Relaxed structures: R-3m Sb2Te3(0001) on Fm-3m CaF2(111)

3 cells of Sb2Te3(0001) on 4 of CaF2(111), with [1-100] along [10-1]; the film is strained by +3.5% and +3.5% in the plane and −4.8% along its normal. The learned potential PET-MAD placed the film on the substrate, for up to three pairs of terminations. DFT then relaxed up to 6 Å on each side of the interface, with the rest of the substrate held and the rest of the film rigid, and the same atoms of each slab alone.

The strained slab of R-3m Sb2Te3(0001) alone (18 Sb and 27 Te atoms), relaxed in r2SCAN+rVV10:
45
Lattice="7.6747 0 0 -3.8374 6.6465 0 0 0 40.32" pbc="T T F"
Te 1.286 2.206 6.738
Te 5.122 4.42 6.739
Te 1.283 6.634 6.737
Sb 3.844 2.207 8.362
Sb 0.004 4.425 8.364
Sb -3.832 6.641 8.36
Te -1.271 2.202 10.282
Te 2.566 4.42 10.281
Te -1.273 6.635 10.281
Sb 1.287 2.202 12.186
Sb -2.551 4.417 12.186
Sb 1.287 6.633 12.186
Te 3.843 2.203 13.816
Te 0.005 4.418 13.816
Te 3.843 6.634 13.816
Te 6.398 2.2 16.629
Te 2.561 4.416 16.629
Te -1.277 6.631 16.629
Sb 1.283 2.201 18.26
Sb 5.121 4.416 18.26
Sb 1.283 6.632 18.26
Te 3.842 2.201 20.162
Te 0.004 4.417 20.162
Te 3.842 6.632 20.162
Sb -1.271 2.202 22.064
Sb 2.566 4.417 22.064
Sb -1.271 6.633 22.064
Te 1.285 2.203 23.694
Te 5.122 4.418 23.694
Te 1.285 6.634 23.694
Te 3.84 2.2 26.507
Te 0.002 4.416 26.507
Te 3.84 6.631 26.507
Sb 6.4 2.201 28.138
Sb 2.562 4.416 28.138
Sb -1.275 6.632 28.138
Te 1.28 2.199 30.04
Te 5.118 4.415 30.04
Te 1.28 6.63 30.04
Sb 3.843 2.197 31.96
Sb 0.006 4.413 31.96
Sb 3.843 6.628 31.96
Te 6.4 2.198 33.584
Te 2.563 4.413 33.584
Te -1.274 6.629 33.584
